Relaxed crystal structures

AuVCl6 (P21/c), relaxed in r2SCAN+U+rVV10:
{"group": "P2_1/c", "cell": {"a": 12.014, "b": 10.746, "c": 6.068, "beta": 91.49}, "sites": [["Au", "4e", 0.0024, 0.0878, 0.2376], ["V", "4e", 0.5036, 0.3357, -0.0109], ["Cl", "4e", 0.1339, 0.0008, 1.0007], ["Cl", "4e", 0.1371, 0.1665, 0.4645], ["Cl", "4e", 0.8718, 0.1657, 0.4613], ["Cl", "4e", 0.6117, -0.003, 0.3607], ["Cl", "4e", 0.6187, 0.1839, 0.8115], ["Cl", "4e", 0.6104, 0.8174, 0.833]]}

AuVCl6 (P-1), relaxed in r2SCAN+U+rVV10:
{"group": "P-1", "cell": {"a": 7.603, "b": 10.837, "c": 6.02, "alpha": 99.77, "beta": 109.33, "gamma": 69.91}, "sites": [["V", "2i", 0.0438, 0.07, 0.2901], ["Au", "2i", 0.216, 0.3404, 0.457], ["Cl", "2i", 0.2288, 0.9697, 0.0261], ["Cl", "2i", 0.8362, 0.1385, 0.5354], ["Cl", "2i", 0.3054, 0.1309, 0.5923], ["Cl", "2i", 0.959, 0.2826, 0.1566], ["Cl", "2i", 0.454, 0.3929, 0.7608], ["Cl", "2i", 0.1351, 0.5358, 0.3027]]}

AuVCl6 (P-1), relaxed in r2SCAN+U+rVV10:
{"group": "P-1", "cell": {"a": 6.632, "b": 6.879, "c": 9.608, "alpha": 81.16, "beta": 68.96, "gamma": 90.75}, "sites": [["V", "1a", 0, 0, 0], ["V", "1c", 0, 0.5, 0], ["Au", "2i", 0.1354, 0.1811, 0.3172], ["Cl", "2i", 0.2704, 0.2649, 0.9476], ["Cl", "2i", 0.7419, 0.2412, 0.0267], ["Cl", "2i", 0.92, 0.9504, 0.2637], ["Cl", "2i", 0.9248, 0.434, 0.2647], ["Cl", "2i", 0.3332, 0.933, 0.3693], ["Cl", "2i", 0.338, 0.4016, 0.3738]]}

AuVCl6 (P21/c), relaxed in r2SCAN+U+rVV10:
{"group": "P2_1/c", "cell": {"a": 23.859, "b": 10.722, "c": 6.096, "beta": 91.2}, "sites": [["Au", "4e", 0.1291, 0.0889, 0.0787], ["Au", "4e", 0.1249, 0.9123, 0.6063], ["V", "4e", 0.3801, 0.3348, 0.8234], ["V", "4e", 0.3763, 0.6647, 0.8404], ["Cl", "4e", 0.1947, 0.0023, 0.8368], ["Cl", "4e", 0.0602, 1.0017, 0.8449], ["Cl", "4e", 0.1966, 0.1669, 0.3055], ["Cl", "4e", 0.0551, 0.831, 0.3934], ["Cl", "4e", 0.0624, 0.1634, 0.3034], ["Cl", "4e", 0.1891, 0.8333, 0.3762], ["Cl", "4e", 0.4354, 0.9981, 0.1958], ["Cl", "4e", 0.3217, 0.0022, 0.469], ["Cl", "4e", 0.4373, 0.1824, 0.6482], ["Cl", "4e", 0.3187, 0.8172, 1.0182], ["Cl", "4e", 0.4335, 0.8178, 0.6594], ["Cl", "4e", 0.3227, 0.1826, 1.0025]]}

AuVCl6 (R-3), relaxed in r2SCAN+U+rVV10:
{"group": "R-3", "cell": {"a": 17.876, "c": 13.341}, "sites": [["V", "18f", 0.1721, 0.2054, 0.0016], ["Au", "18f", 0.4106, 0.2559, 0.9432], ["Cl", "18f", 0.2466, 0.1552, 0.1069], ["Cl", "18f", 0.1284, 0.0826, 0.9002], ["Cl", "18f", 0.2986, 0.2871, 0.9056], ["Cl", "18f", 0.3241, 0.1122, 0.8891], ["Cl", "18f", 0.496, 0.3934, -0.003], ["Cl", "18f", 0.5191, 0.2275, -0.0307]]}

AuVCl6 (P21/c), relaxed in r2SCAN+U+rVV10:
{"group": "P2_1/c", "cell": {"a": 6.879, "b": 6.677, "c": 17.908, "beta": 101.91}, "sites": [["V", "2a", 0, 0, 0], ["V", "2b", 0.5, 0, 0], ["Au", "4e", 0.3352, 0.7037, 0.1595], ["Cl", "4e", 0.2359, 0.7579, 0.9742], ["Cl", "4e", 0.256, 0.243, 0.012], ["Cl", "4e", 0.0807, 0.9445, 0.134], ["Cl", "4e", 0.5627, 0.9436, 0.1332], ["Cl", "4e", 0.1143, 0.4759, 0.1854], ["Cl", "4e", 0.5826, 0.4728, 0.1811]]}

AuVCl6 (P-1), relaxed in r2SCAN+U+rVV10:
{"group": "P-1", "cell": {"a": 6.233, "b": 10.34, "c": 13.062, "alpha": 104.69, "beta": 82.28, "gamma": 90.46}, "sites": [["V", "2i", 0.0026, 0.327, 0.0017], ["V", "2i", 0.4983, 0.8285, -0.0016], ["Au", "2i", -0.3545, 0.1286, 0.6288], ["Au", "2i", 0.7856, 0.4563, 0.6286], ["Cl", "2i", 0.3911, -0.0339, 0.8918], ["Cl", "2i", 0.8569, 0.144, 0.8922], ["Cl", "2i", 0.8527, 0.7859, 0.8897], ["Cl", "2i", 0.8905, 0.4639, 0.8926], ["Cl", "2i", 0.3514, 0.644, 0.8905], ["Cl", "2i", 0.3583, 0.2874, 0.8929], ["Cl", "2i", 0.3277, 1.0206, 0.6358], ["Cl", "2i", 0.4706, 0.3288, 0.6252], ["Cl", "2i", 0.0997, 0.5687, 0.6351], ["Cl", "2i", 0.8245, 0.9414, 0.6332], ["Cl", "2i", 0.9629, 0.2536, 0.6237], ["Cl", "2i", 0.6046, 0.6465, 0.633]]}

AuVCl6 (P-1), relaxed in r2SCAN+U+rVV10:
{"group": "P-1", "cell": {"a": 6.968, "b": 7.021, "c": 19.405, "alpha": 92.9, "beta": 99.87, "gamma": 110.53}, "sites": [["Au", "2i", 0.1737, 0.4651, 0.0897], ["Au", "2i", 0.2236, 0.0248, 0.9931], ["V", "2i", 0.046, 0.747, 0.2819], ["V", "2i", 0.2547, 0.8424, 0.6079], ["Cl", "2i", 0.0138, 0.3229, 0.9165], ["Cl", "2i", 0.067, 0.3221, 0.439], ["Cl", "2i", 0.0657, 0.8167, 0.3921], ["Cl", "2i", 0.1221, 0.8079, 0.8893], ["Cl", "2i", 0.1954, 0.0335, 0.2459], ["Cl", "2i", 0.2178, 0.5497, 0.2696], ["Cl", "2i", 0.2737, 0.4218, 0.766], ["Cl", "2i", 0.2683, 0.9133, 0.7177], ["Cl", "2i", 0.3657, 0.2475, 0.0964], ["Cl", "2i", 0.3906, 0.1153, 0.5617], ["Cl", "2i", 0.4347, 0.6559, 0.5946], ["Cl", "2i", 0.4589, 0.7262, 0.0676]]}
